Crystal record: BiSbAlS4Cl (Cm)

This crystal was built from Sb2AlS4Br (C2/m; itself a constructed crystal) by replacing 50% of the Sb by Bi in an ordered pattern, then replacing Br by Cl.

Method
We optimised the atoms and lattice with plane-wave r2SCAN+D3(BJ) in our DFT code, keeping the symmetry. For comparison we relaxed it with the hybrid HSE06+D3(BJ) (our DFT code) and rVV10 (our DFT code).

Computing times, on virtual CPUs of a shared AMD EPYC server
Method | k-points | One run
r2SCAN+D3(BJ) (our DFT code) | 7×7×7 | 2.3 min on 1 CPU
rVV10 (our DFT code) | 7×7×7 | 99 s on 1 CPU
r2SCAN+rVV10 (VASP) | 7×7×7 | not given
v2-sregTM (VASP) | 7×7×7 | not given
Hartree-Fock+SOC (our DFT code) | 4×4×4 | 11 min on 4 CPUs
HSE06+D3(BJ) (our DFT code) | 4×4×4 | 2.1 min on 1 CPU
One run is the wall time to compute the 8-atom cell from scratch, at fixed geometry with those k-points, plus any analysis of its bands, orbitals and charges, which differs between methods. Semilocal runs correct the energies, forces and stresses of HSE06+D3(BJ) (our DFT code) for a coarse k-mesh, and a single run's time leaves them out.

Spin-orbit coupling is left out of the properties listed below, though the crystal holds Bi and Sb. The formation energy's elemental references include the S8 molecule. HSE06+D3(BJ) (our DFT code): In tests on layered crystals, this functional made a layer's own lattice about 1% too small, and put the layers about 3% too close. The HSE06+D3(BJ) k-mesh is coarse, which can put its gap about 0.05 eV off.

Structure
The crystal is monoclinic (Cm). Its primitive cell in JSON:
{"lattice_angstrom": [[1.0989, -3.5509, 0.0], [5.1847, 3.55, -0.0186], [1.2105, 2.3201, 7.9658]], "species": ["Al", "S", "S", "S", "S", "Cl", "Bi", "Sb"], "fractional": [[0.0054, 0.0122, 0.9986], [0.8413, 0.972, 0.7106], [0.152, 0.0156, 0.2884], [0.6116, 0.2831, 0.9402], [0.3883, 0.7257, 0.0509], [0.4888, 0.4828, 0.4948], [0.7993, 0.3371, 0.2616], [0.2133, 0.6716, 0.755]]}

Stability
At 0 K, r2SCAN+D3(BJ) finds no imaginary vibration at the zone centre.

Properties
Method | Band gap (eV) | Formation energy (eV/atom) | Volume per atom (Å³) | Bulk modulus (GPa)
r2SCAN+D3(BJ) | 1.91 | −0.850 | 22.23 | n/a
HSE06+D3(BJ) | 2.17 | −0.856 | 20.76 | 43
rVV10 | 1.52 | −0.809 | 22.85 | 36

In r2SCAN+D3(BJ) the gap is nearly direct; the valence edge is mainly S p. Hartree-Fock typically makes a semiconductor's gap 5.9 eV too wide. Hartree-Fock+SOC in our DFT code disagrees on the band gap, giving 7.33 eV.